Relaxed structures from a DFT study of interstitial H near the interface of HfO2/SiO2 on Si(001)

They can include metastable forms and reference structures, such as a clean host or a free molecule. Learned potentials proposed many of the starting structures, and made any amorphous part.

A periodic cell (H5Hf33O130Si122, charge +1), relaxed in HSE06:
290
Lattice="10.8885 0 0 0 10.8885 0 1.0762 -0.3654 37.9438" pbc="T T T"
O 2.85 2.733 0.184
O 8.313 8.124 0.241
Si 4.028 3.857 0.297
Si 9.459 9.274 0.273
Si 1.589 1.736 0.429
Si 2 7.059 0.377
Si 4.098 9.4 0.428
Si 7.196 6.981 0.506
Si 7.505 1.806 0.58
Si 9.171 3.582 0.625
Si 0.238 8.153 1.547
Si 2.821 0.061 1.624
Si 8.479 0.026 1.718
Si 5.668 2.787 1.663
Si 3.022 5.471 1.72
Si 5.625 8.203 1.748
Si 8.299 5.392 1.807
Si 0.094 2.768 1.861
Si 4.264 1.386 2.98
Si 9.779 6.802 2.997
Si 1.521 9.537 2.999
Si 7.027 9.582 3.046
Si 1.554 4.168 3.068
Si 4.334 6.811 3.128
Si 9.775 1.3 3.196
Si 6.916 4.111 3.162
Si 5.621 0.034 4.38
Si 2.919 2.748 4.37
Si 8.339 2.713 4.433
Si 0.206 5.497 4.436
Si 2.903 8.197 4.381
Si 8.396 8.174 4.362
Si 5.634 5.475 4.532
Si 0.248 10.841 4.49
Si 1.596 1.381 5.778
Si 6.972 1.37 5.774
Si 4.239 4.09 5.794
Si 9.72 4.099 5.763
Si 7.049 6.845 5.795
Si 1.559 6.854 5.775
Si 9.726 9.504 5.788
Si 4.275 9.551 5.754
Si 2.939 0.026 7.146
Si 8.352 0.002 7.101
Si 5.626 2.738 7.123
Si 11.085 2.734 7.114
Si 2.899 5.481 7.123
Si 8.383 5.459 7.15
Si 5.651 8.199 7.123
Si 11.084 8.167 7.154
Si 4.303 1.388 8.504
Si 9.706 1.365 8.46
Si 1.539 4.125 8.465
Si 6.987 4.092 8.479
Si 4.282 6.821 8.477
Si 9.732 6.816 8.524
Si 1.559 9.538 8.487
Si 7.017 9.552 8.487
Si 5.679 0.028 9.844
Si 11.041 -0.015 9.817
Si 8.334 2.713 9.827
Si 2.926 2.791 9.799
Si 5.639 5.457 9.839
Si 2.94 8.191 9.842
Si 11.089 5.454 9.867
Si 8.356 8.187 9.864
Si 1.556 1.382 11.052
Si 4.27 4.13 11.221
Si 9.679 4.08 11.166
Si 1.568 6.836 11.2
Si 6.972 6.829 11.207
Si 4.348 9.543 11.18
Si 7.012 1.365 11.256
Si 9.692 9.544 11.258
Si 2.959 0.09 12.382
Si 11.073 2.68 12.405
Si 8.369 5.487 12.539
Si 5.59 2.704 12.576
Si 2.951 5.54 12.586
Si 5.673 8.198 12.622
Si 11.095 8.179 12.572
Si 8.284 -0.047 12.679
Si 1.537 4.056 13.695
Si 1.68 9.6 13.727
Si 9.843 1.252 13.846
Si 6.791 4.284 13.825
Si 4.251 1.311 13.928
Si 9.726 6.824 13.945
Si 4.215 6.97 14.032
Si 6.99 9.479 14.162
H 7.598 3.333 14.787
Si 2.612 2.534 15.064
Si 10.962 5.2 15.062
Si 0.593 0.161 15.15
Si 3.272 8.805 15.227
Si 5.092 10.415 15.237
Si 5.782 5.845 15.321
Si 9.02 2.748 15.359
Si 8.236 7.851 15.476
O 1.529 1.423 15.576
O 9.866 4.074 15.666
O 7.055 6.76 15.743
H 0.848 5.807 16.162
O 3.03 3.344 16.4
H 5.372 -0.029 16.631
O 8.35 2.071 16.643
O 11.215 10.259 16.554
O 5.098 5.422 16.72
O 2.494 8.676 16.687
O 8.907 8.09 16.953
Si 1.292 9.382 17.55
O 6.564 3.584 17.728
Si 2.61 3.384 17.966
O 10.069 5.938 17.995
Si 7.908 2.747 18.075
O 1.107 4.024 18.111
Si 5.368 4.625 18.1
Si 9.793 7.521 18.21
O 11.224 8.27 18.213
O 9.264 3.52 18.522
O 2.664 1.895 18.55
O 3.898 4.152 18.613
Si 10.545 4.544 18.697
O 1.967 10.279 18.703
O 7.393 1.618 19.07
O 6.01 5.511 19.279
Si 2.072 0.778 19.546
O 9.016 7.767 19.629
O 0.575 1.294 19.909
O 6.658 10.122 19.996
Si 7.528 0.582 20.301
O 10.743 4.794 20.256
O 9.131 0.311 20.405
Si 6.396 5.201 20.828
O 2.946 0.617 20.88
Si 10.386 1.063 21.068
O 7.832 4.542 21.109
Si 9.197 8.014 21.232
Hf 5.989 8.838 21.331
O 5.275 4.194 21.452
O 6.383 6.689 21.486
O 10.365 8.971 21.597
O 7.108 1.211 21.708
O 3.245 5.79 21.681
O 10.032 2.447 21.904
Hf 9.718 4.493 21.867
O 4.145 8.257 21.856
O 7.856 8.591 22.046
O 9.311 6.603 22.074
O 2.862 3.175 22.191
Si 3.886 4.405 22.217
O 1.554 7.735 22.16
O 11.012 0.3 22.35
Si 3.016 7.224 22.378
O 5.395 10.299 22.609
Hf 3.15 1.068 22.807
Hf 0.694 9.261 23.139
O 11.283 4.837 23.172
Hf 7.578 6.675 23.34
O 2.587 9.989 23.293
Hf 6.579 0.868 23.587
O 4.899 1.974 23.61
O 1.582 1.845 23.727
O 6.473 5.051 23.835
O 3.836 4.642 23.866
Hf 10.435 1.568 23.976
O 8.408 2.018 24.036
O 8.858 4.896 23.953
O 3.351 7.254 24.049
O 5.876 7.649 24.036
Hf 1.845 3.856 24.201
Hf 4.43 9.231 24.157
O 11.46 7.855 24.671
Hf 10.424 6.061 24.756
O 8.725 7.467 24.799
O 10.639 10.637 24.752
O 6.213 10.175 24.931
Hf 7.497 3.642 25.033
Hf 5.042 5.955 25.003
O 3.709 0.359 25.079
O 11.007 3.091 25.276
O 1.375 5.512 25.477
O 6.577 1.703 25.566
Hf 4.538 2.22 25.743
O 2.713 3.032 25.909
O 5.582 4.04 25.935
Hf 2.153 7.343 26.03
O 3.705 8.802 26.049
O 6.694 6.297 26.34
O 3.754 6.057 26.52
O 8.604 9.794 26.543
O 9.783 6.022 26.625
Hf 6.819 -0.226 26.797
Hf 8.297 7.608 26.805
Hf 10.522 10.455 26.81
O 1.454 0.799 26.873
O 7.982 3.782 26.927
O 1.276 9.145 26.889
Hf 3.012 10.496 26.935
O 9.927 1.484 27.062
Hf 0.931 2.735 27.184
O 4.689 0.913 27.368
O 6.51 8.835 27.588
Hf 6.506 4.944 27.912
O 9.97 7.956 28.041
O 1.94 6.925 28.082
O 7.26 1.161 28.213
O 10.382 3.939 28.222
O 2.24 3.805 28.337
Hf 8.869 2.524 28.401
O 4.908 3.692 28.466
Hf 3.372 5.491 28.507
O 8.018 6.2 28.56
Hf 9.95 5.882 28.769
O 5.212 6.413 28.863
O 2.765 9.742 28.891
O 10.618 10.351 28.886
Hf 0.828 8.534 28.994
Hf 5.593 1.906 29.224
O 0.918 1.89 29.374
O 7.293 3.493 29.428
Hf 5.767 8.349 29.416
O 5.4 10.499 29.662
O 3.729 1.53 29.919
O 11.063 6.958 30.129
Hf 2.351 2.991 30.222
O 9.265 1.896 30.287
O 2.896 5.125 30.391
O 7.375 8.229 30.402
Hf 3.607 10.387 30.541
Hf 10.889 0.507 30.601
O 9.538 4.67 30.778
O 4.41 8.503 30.917
O 0.899 9.38 30.899
O 5.851 2.514 31.263
Hf 7.924 3.263 31.418
O 1.939 0.87 31.621
O 1.062 3.71 31.68
Si 10.582 4.517 31.99
Si 7.713 8.427 31.966
O 3.508 3.408 32.08
O 7.071 4.941 32.112
O 9.172 7.867 32.221
Hf 11.16 7.884 32.156
O 9.877 0.116 32.293
O 2.4 7.235 32.277
O 7.464 9.972 32.342
Si 4.824 2.615 32.529
Hf 2.517 5.21 32.473
O 11.242 5.834 32.633
O 7.816 1.729 32.653
O 3.208 9.86 32.715
O 6.508 7.61 32.784
Si 8.41 0.268 32.943
O 4.244 1.138 32.898
Si 2.736 0.493 33.009
O 4.731 5.974 32.969
Hf 4.057 7.976 32.98
O 9.78 3.611 33.105
Si 6.378 5.961 33.118
O 5.424 3.32 33.871
O 11.185 8.725 33.953
O 1.916 0.797 34.33
O 2.435 5.229 34.435
O 7.184 5.857 34.534
O 8.264 0.085 34.566
Si 9.987 3.451 34.76
O 3.417 7.643 34.838
O 11.508 2.896 35.117
O 8.797 2.518 35.287
O 9.627 4.918 35.321
O 9.26 7.469 35.277
O 3.483 2.535 35.364
Si 5.106 2.797 35.393
Si 10.752 8.146 35.382
O 6.201 1.583 35.54
Si 1.951 1.96 35.465
Si 8.48 6.069 35.496
Si 2.444 6.479 35.452
Si 7.812 1.257 35.575
O 11.83 7.005 35.76
O 5.427 3.797 36.644
O 10.793 9.227 36.628
O 1.862 1.264 36.928
O 2.87 5.908 36.918
O 7.855 6.01 36.996
O 8.144 0.801 37.081
H 10.731 3.643 37.243
H 5.822 9.608 37.164
O 4.087 7.906 37.913

A periodic cell (H5Hf33O130Si122, net moment 1 μB), relaxed in HSE06:
290
Lattice="10.8885 0 0 0 10.8885 0 1.0762 -0.3654 37.9438" pbc="T T T"
O 2.845 2.737 0.167
O 8.309 8.128 0.221
Si 4.023 3.859 0.301
Si 9.455 9.277 0.275
Si 1.587 1.739 0.433
Si 1.996 7.063 0.385
Si 4.093 9.402 0.433
Si 7.192 6.987 0.508
Si 7.499 1.809 0.589
Si 9.165 3.585 0.631
Si 2.817 0.064 1.629
Si 0.232 8.157 1.552
Si 8.475 0.027 1.722
Si 5.66 2.791 1.667
Si 3.018 5.473 1.725
Si 8.295 5.399 1.809
Si 5.622 8.207 1.752
Si 0.092 2.772 1.863
Si 4.259 1.39 2.987
Si 9.774 6.807 3.004
Si 1.516 9.543 3.004
Si 1.55 4.17 3.074
Si 4.33 6.815 3.132
Si 7.023 9.584 3.053
Si 9.772 1.304 3.198
Si 6.909 4.12 3.162
Si 5.617 0.039 4.385
Si 8.333 2.721 4.429
Si 2.915 2.752 4.38
Si 0.202 5.501 4.441
Si 2.9 8.202 4.384
Si 8.392 8.178 4.372
Si 0.244 -0.042 4.497
Si 5.63 5.481 4.538
Si 1.592 1.384 5.788
Si 6.969 1.38 5.774
Si 4.236 4.095 5.803
Si 9.712 4.103 5.764
Si 7.043 6.85 5.805
Si 1.555 6.86 5.778
Si 9.722 9.509 5.797
Si 4.27 9.555 5.76
Si 8.348 0.016 7.101
Si 5.625 2.743 7.131
Si 11.074 2.739 7.117
Si 2.893 5.487 7.129
Si 5.645 8.206 7.133
Si 2.937 0.029 7.156
Si 8.379 5.462 7.158
Si 11.082 8.17 7.162
Si 4.3 1.395 8.512
Si 9.701 1.37 8.471
Si 1.523 4.133 8.464
Si 6.986 4.095 8.49
Si 4.279 6.824 8.486
Si 9.728 6.821 8.532
Si 1.558 9.54 8.497
Si 7.012 9.572 8.486
Si 11.04 -0.014 9.824
Si 8.334 2.718 9.842
Si 2.917 2.805 9.791
Si 5.636 5.46 9.845
Si 5.68 0.041 9.854
Si 11.08 5.455 9.877
Si 2.938 8.193 9.855
Si 8.348 8.203 9.854
Si 1.554 1.391 11.046
Si 4.269 4.127 11.22
Si 9.677 4.085 11.188
Si 1.565 6.831 11.213
Si 6.975 6.839 11.195
Si 4.351 9.55 11.187
Si 7.015 1.37 11.277
Si 9.69 9.543 11.263
Si 2.958 0.098 12.374
Si 11.072 2.668 12.41
Si 8.34 5.501 12.525
Si 5.585 2.725 12.571
Si 2.964 5.54 12.59
Si 5.675 8.193 12.618
Si 11.089 8.172 12.58
Si 8.307 -0.038 12.687
Si 1.54 4.051 13.689
Si 1.684 9.6 13.716
Si 6.685 4.393 13.752
Si 9.875 1.237 13.87
Si 4.262 1.313 13.912
Si 9.718 6.799 13.943
Si 4.218 6.978 14.035
Si 6.998 9.48 14.15
H 7.723 3.333 14.659
Si 2.621 2.525 15.05
Si 0.612 0.154 15.137
Si 10.954 5.171 15.063
Si 3.274 8.813 15.203
Si 5.096 10.417 15.22
Si 8.993 2.746 15.335
Si 5.777 5.859 15.309
Si 8.233 7.844 15.464
O 1.561 1.403 15.585
O 9.911 4.037 15.708
O 7.036 6.784 15.77
H 0.853 5.811 16.139
O 3.04 3.337 16.392
H 5.378 -0.023 16.614
O 11.223 10.256 16.55
O 8.39 2.046 16.666
O 5.1 5.418 16.719
O 2.508 8.677 16.681
O 8.915 8.087 16.949
Si 1.302 9.378 17.531
O 6.582 3.579 17.74
Si 2.625 3.378 17.953
O 10.079 5.935 18.004
Si 7.93 2.735 18.061
O 1.124 4.018 18.125
Si 5.38 4.617 18.082
Si 9.805 7.521 18.193
O 11.235 8.269 18.214
O 2.676 1.89 18.55
O 9.27 3.519 18.559
O 3.914 4.138 18.613
Si 10.556 4.536 18.686
O 1.968 10.268 18.706
O 7.404 1.626 19.084
O 6.01 5.504 19.279
Si 2.077 0.771 19.529
O 9.031 7.764 19.627
O 0.582 1.294 19.908
O 6.665 10.123 20
Si 7.537 0.585 20.298
O 10.757 4.794 20.254
O 9.137 0.301 20.42
Si 6.391 5.194 20.82
O 2.945 0.615 20.876
Si 10.396 1.059 21.063
O 7.829 4.552 21.136
Si 9.203 8.007 21.225
Hf 5.995 8.83 21.316
O 5.276 4.187 21.457
O 6.37 6.681 21.488
O 10.358 8.971 21.617
O 7.115 1.206 21.712
O 3.248 5.789 21.685
Hf 9.727 4.492 21.846
O 10.038 2.441 21.908
O 4.15 8.259 21.886
O 7.853 8.575 22.039
O 9.322 6.6 22.08
O 2.856 3.176 22.193
Si 3.886 4.401 22.215
O 1.557 7.735 22.164
O 11.03 0.301 22.348
Si 3.017 7.22 22.384
O 5.409 10.287 22.606
Hf 3.144 1.065 22.792
Hf 0.696 9.262 23.141
O 11.281 4.833 23.174
Hf 7.577 6.657 23.326
O 2.591 9.99 23.297
Hf 6.58 0.861 23.58
O 4.896 1.964 23.604
O 1.586 1.844 23.733
O 6.471 5.039 23.842
O 3.837 4.635 23.868
Hf 10.436 1.569 23.965
O 8.41 2.012 24.041
O 8.857 4.891 23.959
O 5.878 7.634 24.045
O 3.347 7.244 24.057
Hf 4.437 9.22 24.147
Hf 1.845 3.854 24.199
Hf 10.421 6.061 24.748
O 11.458 7.855 24.674
O 8.716 7.46 24.794
O 10.637 10.639 24.75
O 6.214 10.167 24.93
Hf 7.5 3.637 25.033
Hf 5.042 5.948 25.006
O 3.712 0.355 25.087
O 11.007 3.086 25.277
O 1.371 5.51 25.477
O 6.575 1.698 25.565
Hf 4.536 2.214 25.735
O 2.713 3.031 25.912
O 5.583 4.034 25.945
Hf 2.152 7.34 26.027
O 3.705 8.797 26.045
O 6.69 6.296 26.348
O 3.752 6.051 26.523
O 8.604 9.791 26.541
O 9.78 6.022 26.622
Hf 6.821 -0.225 26.79
Hf 8.296 7.603 26.797
Hf 10.524 10.453 26.806
O 1.455 0.796 26.875
O 7.982 3.78 26.93
O 1.276 9.144 26.889
Hf 3.016 10.493 26.93
O 9.927 1.481 27.066
Hf 0.932 2.733 27.18
O 4.689 0.916 27.37
O 6.506 8.84 27.588
Hf 6.505 4.941 27.914
O 9.97 7.955 28.037
O 1.939 6.924 28.083
O 7.259 1.16 28.213
O 10.382 3.938 28.22
O 2.238 3.806 28.338
Hf 8.869 2.523 28.401
O 4.905 3.697 28.479
Hf 3.372 5.49 28.508
O 8.019 6.197 28.561
Hf 9.951 5.882 28.764
O 5.211 6.416 28.865
O 2.767 9.739 28.892
O 10.618 10.35 28.885
Hf 0.827 8.533 28.992
Hf 5.591 1.904 29.224
O 0.917 1.889 29.376
O 7.292 3.49 29.429
Hf 5.764 8.352 29.414
O 5.399 10.504 29.667
O 3.725 1.53 29.919
O 11.061 6.958 30.127
Hf 2.35 2.992 30.222
O 9.265 1.895 30.287
O 2.892 5.126 30.392
O 7.372 8.232 30.399
Hf 3.604 10.388 30.542
Hf 10.887 0.506 30.6
O 9.537 4.669 30.776
O 4.409 8.505 30.917
O 0.899 9.379 30.899
O 5.849 2.514 31.263
Hf 7.923 3.263 31.419
O 1.937 0.868 31.621
O 1.06 3.708 31.681
Si 10.58 4.516 31.989
Si 7.712 8.426 31.963
O 3.506 3.408 32.079
O 7.068 4.942 32.108
O 9.171 7.864 32.214
Hf 11.159 7.884 32.157
O 9.876 0.115 32.293
O 2.398 7.234 32.276
O 7.465 9.97 32.343
Si 4.823 2.615 32.531
Hf 2.515 5.209 32.476
O 7.814 1.726 32.648
O 11.241 5.833 32.631
O 3.205 9.86 32.716
O 6.507 7.609 32.781
Si 8.409 0.268 32.945
O 4.242 1.136 32.894
Si 2.733 0.492 33.01
O 4.73 5.974 32.967
Hf 4.055 7.975 32.981
O 9.775 3.612 33.103
Si 6.377 5.96 33.118
O 5.422 3.32 33.87
O 11.179 8.728 33.95
O 1.912 0.797 34.328
O 2.437 5.232 34.435
O 7.183 5.857 34.53
O 8.261 0.087 34.567
Si 9.983 3.452 34.762
O 3.415 7.644 34.835
O 11.506 2.896 35.108
O 8.791 2.52 35.279
O 9.624 4.921 35.316
O 9.256 7.471 35.266
O 3.479 2.536 35.353
Si 5.103 2.799 35.397
Si 10.748 8.151 35.382
O 6.197 1.582 35.534
Si 1.948 1.96 35.468
Si 8.477 6.072 35.499
Si 2.442 6.48 35.456
Si 7.809 1.259 35.58
O 11.825 7.005 35.746
O 5.424 3.801 36.642
O 10.793 9.229 36.625
O 1.86 1.264 36.926
O 2.864 5.914 36.92
O 7.851 6.014 36.994
O 8.143 0.806 37.082
H 10.716 3.635 37.24
H 5.814 9.607 37.165
O 4.083 7.907 37.909

A periodic cell (H5Hf33O130Si122, net moment 1 μB), relaxed in HSE06:
290
Lattice="10.8885 0 0 0 10.8885 0 1.0762 -0.3654 37.9438" pbc="T T T"
O 2.863 2.727 0.174
O 8.326 8.117 0.228
Si 4.04 3.851 0.303
Si 9.47 9.268 0.277
Si 1.602 1.731 0.437
Si 2.012 7.059 0.384
Si 4.11 9.397 0.442
Si 7.207 6.978 0.512
Si 7.514 1.802 0.59
Si 9.181 3.578 0.635
Si 2.833 0.057 1.638
Si 0.25 8.151 1.556
Si 8.491 0.02 1.726
Si 5.679 2.784 1.673
Si 3.033 5.467 1.726
Si 8.311 5.39 1.816
Si 5.639 8.2 1.76
Si 0.108 2.765 1.868
Si 4.277 1.384 2.995
Si 9.791 6.8 3.01
Si 1.534 9.535 3.014
Si 1.567 4.164 3.079
Si 4.346 6.806 3.138
Si 7.041 9.578 3.059
Si 9.789 1.296 3.205
Si 6.93 4.109 3.175
Si 5.637 0.032 4.396
Si 2.933 2.747 4.387
Si 8.356 2.71 4.447
Si 0.221 5.494 4.449
Si 2.918 8.194 4.396
Si 8.41 8.172 4.379
Si 5.648 5.473 4.546
Si 0.262 10.841 4.506
Si 1.611 1.38 5.796
Si 6.988 1.369 5.792
Si 4.254 4.089 5.813
Si 9.74 4.096 5.781
Si 7.062 6.843 5.812
Si 1.574 6.851 5.792
Si 4.291 9.548 5.773
Si 9.739 9.503 5.806
Si 8.368 0.003 7.123
Si 0.219 2.735 7.14
Si 5.643 2.739 7.144
Si 2.916 5.48 7.145
Si 5.667 8.197 7.147
Si 2.958 0.027 7.165
Si 8.398 5.455 7.165
Si 0.21 8.164 7.17
Si 4.321 1.391 8.529
Si 9.721 1.368 8.484
Si 1.566 4.123 8.499
Si 7.006 4.091 8.502
Si 4.301 6.816 8.502
Si 9.745 6.812 8.542
Si 1.576 9.537 8.5
Si 7.034 9.553 8.513
Si 11.063 -0.016 9.831
Si 2.966 2.798 9.842
Si 5.701 0.038 9.871
Si 8.351 2.717 9.857
Si 11.098 5.45 9.889
Si 5.66 5.454 9.87
Si 2.954 8.191 9.858
Si 8.37 8.179 9.886
Si 1.572 1.387 11.066
Si 9.69 4.086 11.204
Si 1.582 6.833 11.214
Si 6.99 6.823 11.242
Si 4.362 9.546 11.195
Si 7.036 1.369 11.293
Si 4.328 4.122 11.284
Si 9.712 9.54 11.268
Si 2.979 0.099 12.393
Si 11.073 2.657 12.424
Si 2.968 5.538 12.592
Si 8.373 5.483 12.589
Si 5.678 8.2 12.635
Si 11.113 8.181 12.586
Si 8.333 -0.036 12.686
Si 5.681 2.727 12.672
Si 1.546 4.052 13.684
Si 1.676 9.625 13.732
Si 4.278 1.318 13.936
Si 9.811 1.303 13.901
Si 7.013 4.188 14.035
Si 9.741 6.829 13.958
Si 4.206 6.976 14.035
Si 7.004 9.5 14.147
Si 0.57 0.189 15.144
Si 2.618 2.529 15.055
Si 10.964 5.178 15.056
Si 8.781 2.942 15.164
Si 3.269 8.814 15.211
Si 5.099 10.412 15.235
Si 5.788 5.834 15.281
Si 8.221 7.868 15.46
O 1.561 1.405 15.588
O 9.91 4.036 15.64
H 7.527 4.334 15.553
O 6.993 6.838 15.733
H 0.86 5.79 16.149
O 3.033 3.345 16.395
O 8.177 2.179 16.477
O 11.202 10.261 16.546
H 5.38 -0.045 16.634
O 5.121 5.4 16.701
O 2.491 8.673 16.679
O 8.886 8.101 16.952
Si 1.281 9.379 17.522
Si 2.575 3.4 17.943
O 6.451 3.517 17.875
Si 7.854 2.714 17.973
O 10.033 5.934 17.976
O 1.059 4.003 18.076
Si 5.312 4.639 18.102
Si 9.782 7.521 18.184
O 11.216 8.265 18.201
O 9.205 3.497 18.45
O 2.652 1.917 18.556
O 3.821 4.218 18.614
Si 10.485 4.511 18.628
O 1.953 10.279 18.686
O 7.477 1.502 18.947
O 5.954 5.55 19.278
Si 2.051 0.78 19.513
O 9.021 7.761 19.625
O 11.437 1.284 19.888
O 6.659 10.091 19.974
Si 7.526 0.562 20.246
O 10.683 4.741 20.202
O 9.116 0.27 20.459
Si 6.371 5.195 20.803
O 2.919 0.616 20.859
Si 10.382 1.046 21.06
O 7.808 4.544 21.102
Si 9.192 8 21.222
Hf 5.988 8.811 21.295
O 5.26 4.18 21.439
O 6.36 6.671 21.494
O 7.054 1.232 21.629
O 10.347 8.961 21.622
O 3.236 5.785 21.676
Hf 9.703 4.479 21.828
O 10.026 2.429 21.902
O 4.144 8.252 21.885
O 7.842 8.567 22.034
O 9.308 6.588 22.069
O 2.836 3.175 22.178
Si 3.873 4.395 22.201
O 1.549 7.73 22.157
O 11.04 0.298 22.339
Si 3.008 7.214 22.378
O 5.413 10.274 22.578
Hf 3.122 1.062 22.773
Hf 0.691 9.258 23.135
O 11.266 4.825 23.153
Hf 7.566 6.649 23.322
O 2.589 9.985 23.283
Hf 6.569 0.87 23.521
O 4.877 1.953 23.573
O 1.576 1.843 23.727
O 6.459 5.028 23.833
O 3.829 4.625 23.855
O 8.844 4.884 23.949
Hf 10.428 1.566 23.955
O 8.396 2.003 24.005
O 3.34 7.235 24.05
O 5.871 7.626 24.046
Hf 4.437 9.217 24.129
Hf 1.833 3.853 24.183
Hf 10.413 6.055 24.731
O 11.451 7.851 24.666
O 10.634 10.636 24.741
O 8.713 7.455 24.783
O 6.211 10.177 24.896
Hf 7.488 3.628 25.022
Hf 5.032 5.939 24.998
O 3.703 0.351 25.076
O 10.995 3.084 25.266
O 6.563 1.699 25.526
O 1.364 5.507 25.459
Hf 4.526 2.207 25.71
O 2.703 3.029 25.899
O 5.574 4.028 25.94
Hf 2.146 7.337 26.016
O 3.7 8.794 26.029
O 6.686 6.291 26.339
O 3.743 6.046 26.515
O 8.603 9.785 26.523
O 9.777 6.018 26.609
Hf 6.821 -0.224 26.756
Hf 8.293 7.599 26.785
Hf 10.522 10.448 26.796
O 1.452 0.793 26.868
O 7.975 3.773 26.918
O 1.274 9.141 26.88
Hf 3.014 10.489 26.919
O 9.923 1.475 27.053
Hf 0.93 2.73 27.168
O 4.683 0.921 27.355
O 6.499 8.848 27.57
Hf 6.502 4.938 27.906
O 9.968 7.952 28.025
O 1.932 6.919 28.073
O 7.251 1.16 28.185
O 10.377 3.934 28.209
O 2.233 3.805 28.329
Hf 8.864 2.517 28.388
O 4.901 3.703 28.482
Hf 3.371 5.489 28.501
O 8.019 6.192 28.553
Hf 9.951 5.879 28.751
O 5.209 6.421 28.854
O 2.769 9.733 28.882
O 10.616 10.346 28.876
Hf 0.826 8.529 28.983
Hf 5.587 1.899 29.211
O 0.916 1.888 29.371
O 7.291 3.484 29.419
Hf 5.763 8.358 29.4
O 5.396 10.508 29.66
O 3.722 1.528 29.909
O 11.057 6.955 30.118
Hf 2.35 2.992 30.213
O 9.259 1.885 30.274
O 2.887 5.125 30.385
O 7.371 8.238 30.389
Hf 3.599 10.387 30.534
Hf 10.887 0.503 30.59
O 9.54 4.658 30.776
O 4.413 8.506 30.909
O 0.902 9.375 30.89
O 5.852 2.506 31.256
Hf 7.924 3.257 31.409
O 1.938 0.863 31.617
O 1.065 3.703 31.679
Si 10.584 4.509 31.988
Si 7.714 8.427 31.953
O 3.514 3.408 32.07
O 7.073 4.935 32.108
Hf 11.162 7.88 32.149
O 9.174 7.865 32.203
O 9.88 0.113 32.287
O 2.403 7.23 32.269
O 7.468 9.969 32.34
Si 4.827 2.611 32.525
Hf 2.519 5.205 32.471
O 7.821 1.726 32.646
O 11.245 5.83 32.624
O 3.207 9.856 32.711
O 6.514 7.605 32.773
Si 8.415 0.266 32.941
O 4.242 1.134 32.89
Si 2.735 0.489 33.006
O 4.737 5.972 32.964
Hf 4.06 7.972 32.972
O 9.787 3.607 33.107
Si 6.385 5.957 33.115
O 5.427 3.313 33.867
O 11.183 8.72 33.946
O 1.919 0.794 34.328
O 2.444 5.229 34.431
O 7.191 5.856 34.529
O 8.271 0.084 34.564
Si 9.994 3.448 34.764
O 3.422 7.642 34.829
O 11.516 2.892 35.116
O 8.802 2.515 35.283
O 9.631 4.916 35.319
O 9.264 7.467 35.269
O 3.489 2.53 35.357
Si 5.113 2.793 35.395
Si 10.756 8.145 35.38
O 6.208 1.577 35.533
Si 1.958 1.954 35.47
Si 8.485 6.068 35.5
Si 2.452 6.478 35.452
Si 7.82 1.254 35.58
O 11.835 7 35.745
O 5.437 3.792 36.643
O 10.803 9.221 36.626
O 1.875 1.257 36.93
O 2.878 5.915 36.916
O 7.861 6.01 36.997
O 8.154 0.801 37.083
H 10.733 3.632 37.247
H 5.833 9.605 37.176
O 4.101 7.903 37.913
